LaTi2Mn3 (P4/mmm)

LaTi2Mn3 was modelled from YTi2Ru3 (P4/mmm; itself a constructed crystal) by replacing Ru by Mn, then replacing Y by La.

Our DFT code relaxed the cell in PBEsol, with our DFT code's soft PAW datasets, plane waves to 420 eV, Gaussian smearing of 0.1 eV. A copy was also relaxed with the machine-learned potential MACE-MPA-0.

Computing times, on virtual CPUs of a shared AMD EPYC server
Method | k-points | One run
PBEsol (our DFT code) | 13×13×4 | 55 s on 1 CPU
r2SCAN (our DFT code) | 13×13×4 | 63 s on 1 CPU
r2SCAN+SOC (VASP) | 13×13×4 | not given
MACE-MPA-0 | n/a | under 1 s on 1 CPU
PBEsol+DMFT (w2dynamics) | 16×16×4 | not given
One run is the wall time to compute the 6-atom cell from scratch, at fixed geometry with those k-points, plus any analysis of its bands, orbitals and charges, which differs between methods. DMFT's k-points and times are for primitive cells, which can have fewer atoms, and one run covers its bands and all the iterations of its loop.

The formation energy's elemental references include antiferromagnetic fcc Mn. The density of states is a broadened average over interpolated bands, and can be 20% or more from the value at the Fermi level itself. Bulk LaTi2Mn3 was computed with parallel spins. At its relaxed geometry under PBEsol, the lower of two antiparallel starts ends about 30 meV per magnetic atom higher, and no other order was tried.

Property | Method and value
Formation energy (eV/atom) | PBEsol gives 0.067, MACE-MPA-0 gives 0.028
Spin moment per atom (μB) | PBEsol gives 0.80
Volume per atom (Å³) | PBEsol gives 15.66, MACE-MPA-0 gives 16.97
Bulk modulus (GPa) | PBEsol gives 89, MACE-MPA-0 gives 70
Density of states at E_F (states/eV per atom) | PBEsol gives 1.15
Shear modulus (GPa) | PBEsol gives 33, MACE-MPA-0 gives 43

It has no band gap in PBEsol. The hybrid HSE06 in our DFT code has no result, as its electronic state failed the program's own checks. Dynamical mean-field theory (PBEsol+DMFT in w2dynamics; U = 6 eV and J = 0.76 eV on Mn d; U = 3.7 eV and J = 0.57 eV on Ti d; no 4f states) describes the paramagnet at 600 K. Such results depend on U and J. The paramagnet is a metal whose carriers scatter strongly off the large moments of Mn, so no mass enhancement is given. It has unscreened d moments of up to 2.4 μB.

At 0 K, PBEsol finds no imaginary vibration at the zone centre. In PBEsol it is unstable against its elements.

data_LaTi2Mn3
_symmetry_space_group_name_H-M 'P4/mmm'
_symmetry_Int_Tables_number 123
_cell_length_a 3.016
_cell_length_b 3.016
_cell_length_c 10.326
_cell_angle_alpha 90
_cell_angle_beta 90
_cell_angle_gamma 90
loop_
_atom_site_label
_atom_site_fract_x
_atom_site_fract_y
_atom_site_fract_z
Ti1 0 0 0.3603
La1 0 0 0
Mn1 0.5 0.5 0.5
Mn2 0.5 0.5 0.2207